Relaxed structures from a DFT study of Be on Au's site at the top of the slip by 1/6[11-2] on (111) in Au (Fm-3m)

They can include metastable forms and reference structures, such as a clean host or a free molecule. Learned potentials proposed many of the starting structures, and made any amorphous part.

A guest at one site (Au107Be), relaxed in r2SCAN with the slip held:
108
Lattice="8.7494 -5.0515 0 0 10.1029 0 0.802 0.4631 21.5242" pbc="T T T"
Be 1.88 1.124 0.634
Au 8.789 -1.841 1.134
Au 5.806 -1.698 1.138
Au 4.282 0.829 1.133
Au 7.263 0.791 1.139
Au 2.87 3.312 1.13
Au 5.801 3.347 1.145
Au 1.429 5.873 1.137
Au 4.324 5.893 1.138
Au 2.812 8.505 1.14
Au 8.719 3.362 1.18
Au 7.271 5.865 1.181
Au 8.77 -3.393 3.497
Au 7.312 -0.856 3.495
Au 4.38 -0.839 3.516
Au 2.876 1.664 3.466
Au 5.83 1.678 3.506
Au 8.756 1.682 3.519
Au 1.462 4.214 3.516
Au 4.371 4.212 3.509
Au 7.289 4.207 3.538
Au 5.836 6.744 3.52
Au 2.915 6.758 3.498
Au 1.448 9.291 3.493
Au 7.289 -2.522 5.901
Au 2.916 0.006 5.882
Au 5.836 -0.001 5.89
Au 8.747 -0.003 5.895
Au 1.463 2.524 5.884
Au 4.374 2.525 5.88
Au 7.289 2.522 5.901
Au 2.917 5.055 5.891
Au 5.83 5.052 5.902
Au 8.753 5.053 5.898
Au 1.459 7.574 5.901
Au 4.371 7.577 5.896
Au 5.83 -1.684 8.29
Au 8.754 -1.686 8.284
Au 1.459 0.843 8.285
Au 4.375 0.843 8.279
Au 7.291 0.84 8.29
Au 2.918 3.368 8.279
Au 5.831 3.366 8.289
Au 8.749 3.369 8.288
Au 1.457 5.891 8.289
Au 4.373 5.894 8.291
Au 7.292 5.893 8.289
Au 2.916 8.424 8.283
Au 6.633 -2.904 10.745
Au 2.259 -0.378 10.743
Au 5.175 -0.377 10.741
Au 8.093 -0.382 10.743
Au 0.802 2.145 10.743
Au 3.719 2.147 10.736
Au 6.637 2.149 10.744
Au 2.261 4.67 10.741
Au 5.18 4.673 10.744
Au 8.094 4.673 10.746
Au 0.802 7.197 10.744
Au 3.716 7.2 10.742
Au 5.176 -2.061 13.135
Au 8.094 -2.068 13.137
Au 0.799 0.462 13.142
Au 3.718 0.464 13.135
Au 6.638 0.461 13.132
Au 2.261 2.987 13.134
Au 5.178 2.988 13.132
Au 8.094 2.989 13.141
Au 0.803 5.514 13.133
Au 3.719 5.518 13.131
Au 6.635 5.514 13.141
Au 2.257 8.045 13.136
Au 8.093 -3.753 15.534
Au 3.716 -1.218 15.52
Au 6.636 -1.226 15.516
Au 2.258 1.303 15.521
Au 5.181 1.304 15.514
Au 8.095 1.302 15.52
Au 0.802 3.827 15.516
Au 3.721 3.834 15.511
Au 6.637 3.83 15.526
Au 2.257 6.362 15.512
Au 5.175 6.359 15.519
Au 0.798 8.886 15.535
Au 6.633 -2.912 17.908
Au 2.246 -0.372 17.926
Au 5.178 -0.385 17.897
Au 8.098 -0.389 17.902
Au 0.798 2.131 17.919
Au 3.721 2.147 17.882
Au 6.644 2.144 17.9
Au 2.256 4.681 17.887
Au 5.181 4.679 17.898
Au 0.796 7.201 17.907
Au 3.712 7.208 17.901
Au 8.108 4.68 17.951
Au 5.151 -2.073 20.3
Au 8.065 -2.08 20.289
Au 3.715 0.459 20.277
Au 6.624 0.453 20.284
Au 2.257 2.999 20.255
Au 5.198 2.998 20.254
Au 8.1 2.999 20.308
Au 0.779 5.496 20.299
Au 3.709 5.513 20.279
Au 6.651 5.511 20.306
Au 2.233 8.024 20.29
Au 0.887 0.514 20.478

A guest at one site (Au107Be), relaxed in r2SCAN with the slip held:
108
Lattice="8.7494 -5.0515 0 0 10.1029 0 0.802 0.4631 21.5242" pbc="T T T"
Au 5.827 -1.689 1.148
Au 1.426 0.838 1.126
Au 4.351 0.83 1.12
Au 7.287 0.847 1.133
Au 2.923 3.361 1.148
Au 5.833 3.361 1.144
Au 8.753 3.414 1.091
Au 1.463 5.894 1.137
Au 4.396 5.883 1.125
Au 7.321 5.887 1.121
Au 2.917 8.414 1.143
Au 8.748 -1.681 1.167
Au 8.749 -3.371 3.527
Au 4.371 -0.839 3.523
Au 7.288 -0.838 3.53
Au 2.921 1.684 3.529
Au 5.831 1.68 3.516
Au 8.749 1.685 3.505
Au 1.461 4.211 3.531
Au 4.377 4.212 3.522
Au 7.298 4.207 3.509
Au 2.918 6.733 3.518
Au 5.829 6.736 3.529
Au 1.453 9.258 3.511
Au 7.292 -2.525 5.908
Au 2.912 -0.002 5.902
Au 5.83 0.001 5.91
Au 8.749 0.003 5.908
Au 1.457 2.526 5.907
Au 4.378 2.528 5.91
Au 7.292 2.524 5.897
Au 5.837 5.049 5.9
Au 2.919 5.053 5.908
Au 8.749 5.05 5.905
Au 1.457 7.575 5.899
Au 4.372 7.58 5.909
Au 5.831 -1.685 8.299
Au 8.749 -1.686 8.302
Au 1.459 0.844 8.299
Au 4.373 0.843 8.299
Au 7.292 0.841 8.299
Au 2.916 3.368 8.298
Au 5.835 3.368 8.297
Au 8.749 3.367 8.294
Au 1.458 5.892 8.298
Au 4.377 5.893 8.296
Au 7.292 5.893 8.296
Au 2.914 8.421 8.297
Au 6.642 -2.904 10.755
Au 2.26 -0.378 10.754
Au 5.177 -0.38 10.752
Au 8.094 -0.379 10.761
Au 0.803 2.149 10.761
Au 3.713 2.149 10.757
Au 6.631 2.145 10.753
Au 2.26 4.673 10.758
Au 5.177 4.672 10.752
Au 8.093 4.672 10.753
Au 0.801 7.197 10.751
Au 3.722 7.198 10.75
Au 5.184 -2.063 13.141
Au 0.801 0.466 13.149
Au 3.715 0.465 13.145
Au 6.631 0.462 13.147
Au 5.171 2.99 13.143
Au 8.09 2.986 13.14
Au 3.722 5.514 13.145
Au 6.639 5.515 13.145
Au 2.263 8.037 13.137
Au 8.098 -2.062 13.161
Au 2.255 2.992 13.161
Au 0.801 5.514 13.151
Au 3.727 -1.221 15.516
Au 6.639 -1.216 15.537
Au 2.248 1.317 15.548
Au 5.165 1.306 15.529
Au 8.086 1.298 15.525
Au 3.714 3.836 15.536
Au 6.63 3.833 15.524
Au 2.265 6.35 15.523
Au 5.189 6.356 15.526
Au 0.801 8.878 15.509
Au 8.106 -3.737 15.554
Au 0.8 3.814 15.575
Au 6.634 -2.872 17.917
Au 2.268 -0.383 17.883
Au 8.099 -0.39 17.933
Au 5.169 -0.349 17.927
Au 3.717 2.181 17.917
Au 6.631 2.16 17.909
Au 2.25 4.661 17.93
Au 5.182 4.701 17.926
Au 8.094 4.676 17.904
Au 0.8 7.171 17.878
Au 3.724 7.207 17.904
Au 0.803 2.049 18.108
Be 0.833 10.067 19.796
Au 5.174 -2.026 20.288
Au 8.103 -2.032 20.332
Au 3.554 0.506 20.286
Au 6.603 0.512 20.288
Au 2.248 3.024 20.333
Au 5.179 3.018 20.289
Au 8.127 3.071 20.283
Au 0.8 5.552 20.298
Au 3.748 5.56 20.289
Au 6.767 5.561 20.29
Au 2.234 8.104 20.279
